Relaxed surfaces of SbNBa3 (Pm-3m)

Miller indices refer to the conventional cell with roughly a = 5.5 Å. A slab's termination, or an adsorbate's site, needn't be the most stable one. Unless it was free, the lattice is the bulk crystal's, which may come from another functional.

A (110) slab (12 Ba, 4 N and 4 Sb atoms), relaxed in r2SCAN with the first 8 atoms held:
20
Lattice="5.5114 0 0 0 7.7943 0 0 0 31.3887" pbc="T T F"
Sb 0 0 13.746
Ba 0 3.897 13.746
N 2.756 3.897 13.746
Ba 2.756 1.949 15.694
Ba 2.756 5.846 15.694
Ba 0 0 17.643
N 2.756 0 17.643
Sb 0 3.897 17.643
Ba 2.756 2.39 8.37
N 2.756 0.439 9.746
Ba 0 7.605 9.804
Sb 0 3.742 10.116
Ba 2.756 5.55 11.658
Ba 2.756 1.675 12.019
Ba 2.756 5.572 19.369
Ba 2.756 1.653 19.731
Sb 0 7.639 21.273
Ba 0 3.708 21.585
N 2.756 4.337 21.642
Ba 2.756 6.288 23.019

A (110) slab (12 Ba, 4 N and 4 Sb atoms), relaxed in r2SCAN with the first 10 atoms held:
20
Lattice="5.5114 0 0 0 7.7943 0 0 0 29.4401" pbc="T T F"
Ba 0 0 11.797
N 2.756 0 11.797
Sb 0 3.897 11.797
Ba 2.756 1.949 13.746
Ba 2.756 5.846 13.746
Sb 0 0 15.694
Ba 0 3.897 15.694
N 2.756 3.897 15.694
Ba 2.756 1.949 17.643
Ba 2.756 5.846 17.643
Ba 0 3.897 7.627
Sb 0 0 8.284
N 2.756 3.897 8.282
Ba 2.756 1.862 9.621
Ba 2.756 5.932 9.621
Ba 0 0 19.49
Sb 0 3.897 19.608
N 2.756 0 20.054
Ba 2.756 1.921 21.59
Ba 2.756 5.874 21.59

A (211) slab (18 Ba, 6 N and 6 Sb atoms), relaxed in r2SCAN with the first 12 atoms held:
30
Lattice="7.7943 0 0 0 9.5461 0 0 0 29.3002" pbc="T T F"
Ba 1.949 3.182 12.4
Ba 5.846 3.182 12.4
N 0 1.591 13.525
Sb 0 6.364 13.525
Ba 3.897 6.364 13.525
Ba 1.949 0 14.65
Ba 5.846 0 14.65
Ba 0 3.182 15.775
Sb 3.897 3.182 15.775
N 3.897 7.955 15.775
Ba 1.949 6.364 16.9
Ba 5.846 6.364 16.9
Ba 0.001 9.518 7.557
Ba 3.89 2.773 9.196
N 7.792 7.918 9.179
Sb 7.793 3.114 9.278
Ba 5.927 6.335 10.002
Ba 1.874 6.356 10.026
N 3.894 4.511 10.882
Ba 7.784 9.542 11.315
Sb 3.894 9.416 11.444
Sb 7.791 0.13 17.856
Ba 3.886 0.004 17.985
N 7.791 5.035 18.418
Ba 2.03 3.211 19.298
Ba 5.771 3.19 19.275
Sb 3.895 6.432 20.022
N 3.895 1.628 20.121
Ba 7.787 6.773 20.104
Ba 3.899 0.028 21.744

A (100) slab (9 Ba, 3 N and 3 Sb atoms), relaxed in r2SCAN with the first 5 atoms held:
15
Lattice="5.5114 0 0 0 5.5114 0 0 0 29.5786" pbc="T T F"
Sb 0 0 13.411
Ba 2.756 2.756 13.411
Ba 2.756 0 16.167
Ba 0 2.756 16.167
N 2.756 2.756 16.167
Ba 2.756 2.756 7.823
Sb 0 0 8.292
N 2.756 2.756 10.468
Ba 2.756 0 10.577
Ba 0 2.756 10.577
Ba 2.756 2.756 18.955
Sb 0 0 19.136
N 2.756 2.756 21.502
Ba 2.756 0 21.729
Ba 0 2.756 21.729

A (210) slab (36 Ba, 12 N and 12 Sb atoms), relaxed in r2SCAN with the first 24 atoms held:
60
Lattice="11.0228 0 0 0 12.3239 0 0 0 30.5887" pbc="T T F"
Ba 2.756 3.697 12.83
Ba 8.267 3.697 12.83
Sb 0 9.859 12.83
Sb 5.511 9.859 12.83
Ba 0 1.232 14.062
N 2.756 1.232 14.062
Ba 5.511 1.232 14.062
N 8.267 1.232 14.062
Ba 2.756 7.394 14.062
Ba 8.267 7.394 14.062
Sb 0 4.93 15.294
Sb 5.511 4.93 15.294
Ba 2.756 11.092 15.294
Ba 8.267 11.092 15.294
Ba 2.756 2.465 16.527
Ba 8.267 2.465 16.527
Ba 0 8.627 16.527
N 2.756 8.627 16.527
Ba 5.511 8.627 16.527
N 8.267 8.627 16.527
Sb 0 0 17.759
Sb 5.511 0 17.759
Ba 2.756 6.162 17.759
Ba 8.267 6.162 17.759
Ba 10.12 10.845 7.987
Ba 2.571 1.111 8.259
Sb 10.829 7.38 8.308
Ba 2.41 4.995 9.143
Ba 8.487 4.758 9.187
N 3.004 11.382 9.212
N 8.218 10.9 9.334
Ba 5.695 11.474 9.259
Ba 2.369 8.96 10.028
Sb 5.339 2.555 10.424
Sb 0.106 2.562 10.567
Ba 8.407 8.676 10.561
N 8.082 5.944 11.331
N 2.69 6.133 11.279
Ba 8.555 0.17 11.365
Ba 5.452 6.082 11.685
Ba 0.051 6.282 11.654
Ba 2.623 12.213 11.71
Ba 5.563 3.577 18.935
Ba 10.963 3.777 18.903
Ba 8.135 9.97 18.879
Ba 3.044 9.689 19.224
N 8.201 3.726 19.309
N 2.571 3.915 19.257
Ba 2.896 1.183 20.027
Sb 5.617 7.298 20.021
Sb 10.85 7.304 20.165
Ba 7.88 0.899 20.561
Ba 0.183 10.709 21.33
N 2.707 11.283 21.254
Ba 7.922 4.864 21.446
Ba 2.976 5.101 21.401
N 8.515 10.801 21.377
Sb 5.318 2.48 22.281
Ba 8.082 8.748 22.329
Ba 4.609 11.338 22.602
